Relaxed surfaces of Rh (Fm-3m)

Miller indices refer to the conventional cell with roughly a = 3.8 Å. A slab's termination, or an adsorbate's site, needn't be the most stable one. Unless it was free, the lattice is the bulk crystal's, which may come from another functional.

A (111) slab with H added as an adsorbate (HRh16), relaxed in RPBE with the first 8 atoms held:
17
Lattice="5.4492 0 0 -2.7246 4.7191 0 0 0 21.0138" pbc="T T F"
Rh 0 0 5.977
Rh 2.725 0 5.977
Rh -1.362 2.36 5.977
Rh 1.362 2.36 5.977
Rh 0 1.573 8.165
Rh 2.725 1.573 8.165
Rh -1.362 3.933 8.165
Rh 1.362 3.933 8.165
Rh 2.725 3.146 10.35
Rh 1.364 0.785 10.358
Rh 4.085 0.785 10.358
Rh 0 3.148 10.358
Rh 2.725 0 12.551
Rh 1.382 2.371 12.566
Rh 4.068 2.371 12.566
Rh 2.725 4.697 12.566
H 0 1.573 13.521

A (111) slab with H added as an adsorbate (HRh16), relaxed in RPBE with the first 8 atoms held:
17
Lattice="5.4492 0 0 -2.7246 4.7191 0 0 0 21.0138" pbc="T T F"
Rh 0 0 5.977
Rh 2.725 0 5.977
Rh -1.362 2.36 5.977
Rh 1.362 2.36 5.977
Rh 0 1.573 8.165
Rh 2.725 1.573 8.165
Rh -1.362 3.933 8.165
Rh 1.362 3.933 8.165
Rh 1.362 0.787 10.356
Rh 4.087 0.789 10.352
Rh -0.002 3.145 10.352
Rh 2.727 3.145 10.352
Rh -1.362 2.36 12.529
Rh 1.362 2.382 12.575
Rh 0.02 4.708 12.575
Rh 2.705 4.708 12.575
H 1.362 0.787 13.52

A (111) slab with H added as an adsorbate (HRh16), relaxed in RPBE with the first 8 atoms held:
17
Lattice="5.4492 0 0 -2.7246 4.7191 0 0 0 21.0138" pbc="T T F"
Rh 0 0 5.977
Rh 2.725 0 5.977
Rh -1.362 2.36 5.977
Rh 1.362 2.36 5.977
Rh 0 1.573 8.165
Rh 2.725 1.573 8.165
Rh -1.362 3.933 8.165
Rh 1.362 3.933 8.165
Rh 1.367 0.789 10.37
Rh 4.082 0.789 10.37
Rh 0 3.146 10.358
Rh 2.725 3.141 10.37
Rh -1.361 2.36 12.547
Rh 1.361 2.36 12.547
Rh 0 4.718 12.547
Rh 0 0 12.616
H 0 0 14.192
